Relaxed surfaces of SnGe (F-43m)

Miller indices refer to the conventional cell with roughly a = 6.2 Å. A slab's termination, or an adsorbate's site, needn't be the most stable one. Unless it was free, the lattice is the bulk crystal's, which may come from another functional.

A (100) slab (6 Ge and 6 Sn atoms), relaxed in RPBE with the first 4 atoms held:
12
Lattice="4.4413 0 0 0 8.8827 0 0 0 22.1312" pbc="T T F"
Ge 2.221 0 10.28
Ge 2.221 4.441 10.28
Sn 0 0 11.851
Sn 0 4.441 11.851
Ge 0.009 6.007 7.077
Ge 0.062 3.656 7.952
Sn 2.277 2.214 8.591
Sn 2.227 6.613 8.628
Ge 0.006 2.201 13.486
Ge 4.433 6.62 13.56
Sn 2.211 7.934 14.397
Sn 2.227 1.923 15.152

A (100) slab (6 Ge and 6 Sn atoms), relaxed in RPBE with the first 6 atoms held:
12
Lattice="4.4413 0 0 0 8.8827 0 0 0 22.1312" pbc="T T F"
Ge 0.009 6.007 5.827
Ge 0.062 3.656 6.702
Sn 2.277 2.214 7.341
Sn 2.227 6.613 7.378
Ge 2.221 0 9.03
Ge 2.221 4.441 9.03
Sn 0 0.147 10.582
Sn 0.001 4.353 10.654
Ge 4.435 6.671 12.195
Ge 0.004 2.208 12.359
Sn 2.214 7.911 13.117
Sn 2.224 1.858 14.011

A (100) slab (6 Ge and 6 Sn atoms), relaxed in RPBE with the first 6 atoms held:
12
Lattice="4.4413 0 0 0 8.8827 0 0 0 22.1312" pbc="T T F"
Sn 2.227 1.923 5.729
Sn 2.211 7.934 6.484
Ge 4.433 6.62 7.321
Ge 0.006 2.201 7.395
Sn 0 0 9.03
Sn 0 4.441 9.03
Ge 2.219 4.553 10.529
Ge 2.224 8.798 10.718
Sn 2.276 2.288 12.176
Sn 2.231 6.557 12.363
Ge 0.06 3.628 12.992
Ge 0.013 5.948 13.921

A (100) slab with N added as an adsorbate (12 Ge, 1 N and 12 Sn atoms), relaxed in RPBE with the first 12 atoms held:
25
Lattice="8.8827 0 0 0 8.8827 0 0 0 22.1312" pbc="T T F"
Sn 2.227 1.923 5.729
Sn 6.668 1.923 5.729
Sn 2.211 7.934 6.484
Sn 6.653 7.934 6.484
Ge 4.433 6.62 7.321
Ge 8.874 6.62 7.321
Ge 0.006 2.201 7.395
Ge 4.447 2.201 7.395
Sn 0 0 9.03
Sn 4.441 0 9.03
Sn 0 4.441 9.03
Sn 4.441 4.441 9.03
Ge 2.203 4.497 10.581
Ge 6.678 4.494 10.587
Ge 2.244 0.036 10.684
Ge 6.641 0.036 10.683
Sn 2.077 2.311 12.245
Sn 2.493 6.655 12.202
Sn 6.407 6.656 12.204
Sn 6.847 2.303 12.255
Ge 4.465 3.452 12.915
Ge 0.008 6.184 13.339
N 8.88 4.534 13.932
Ge 4.45 5.802 13.949
Ge 0.025 2.787 14.362

A (100) slab with N added as an adsorbate (12 Ge, 1 N and 12 Sn atoms), relaxed in RPBE with the first 12 atoms held:
25
Lattice="8.8827 0 0 0 8.8827 0 0 0 22.1312" pbc="T T F"
Sn 2.227 1.923 5.729
Sn 6.668 1.923 5.729
Sn 2.211 7.934 6.484
Sn 6.653 7.934 6.484
Ge 4.433 6.62 7.321
Ge 8.874 6.62 7.321
Ge 0.006 2.201 7.395
Ge 4.447 2.201 7.395
Sn 0 0 9.03
Sn 4.441 0 9.03
Sn 0 4.441 9.03
Sn 4.441 4.441 9.03
Ge 2.219 4.502 10.522
Ge 6.663 4.503 10.524
Ge 2.206 8.746 10.7
Ge 6.678 8.746 10.7
Sn 2.076 2.279 12.085
Sn 6.814 2.278 12.087
Sn 2.276 6.505 12.353
Sn 6.613 6.506 12.354
N 0.003 2.751 12.903
Ge 4.447 3.455 13.118
Ge 0.004 4.411 13.577
Ge 4.444 5.822 13.979
Ge 0.004 6.751 14.117

A (100) slab (12 Ge and 12 Sn atoms), relaxed in RPBE with the first 12 atoms held:
24
Lattice="8.8827 0 0 0 8.8827 0 0 0 22.1312" pbc="T T F"
Sn 2.227 1.923 5.729
Sn 6.668 1.923 5.729
Sn 2.211 7.934 6.484
Sn 6.653 7.934 6.484
Ge 4.433 6.62 7.321
Ge 8.874 6.62 7.321
Ge 0.006 2.201 7.395
Ge 4.447 2.201 7.395
Sn 0 0 9.03
Sn 4.441 0 9.03
Sn 0 4.441 9.03
Sn 4.441 4.441 9.03
Ge 2.219 4.519 10.517
Ge 6.662 4.511 10.52
Ge 2.223 8.875 10.738
Ge 6.664 8.874 10.739
Sn 2.07 2.35 12.196
Sn 6.836 2.343 12.205
Sn 2.36 6.595 12.287
Sn 6.536 6.59 12.285
Ge 4.455 3.485 12.964
Ge 0.008 5.433 13.065
Ge 0.013 3.055 13.976
Ge 4.449 5.817 13.977
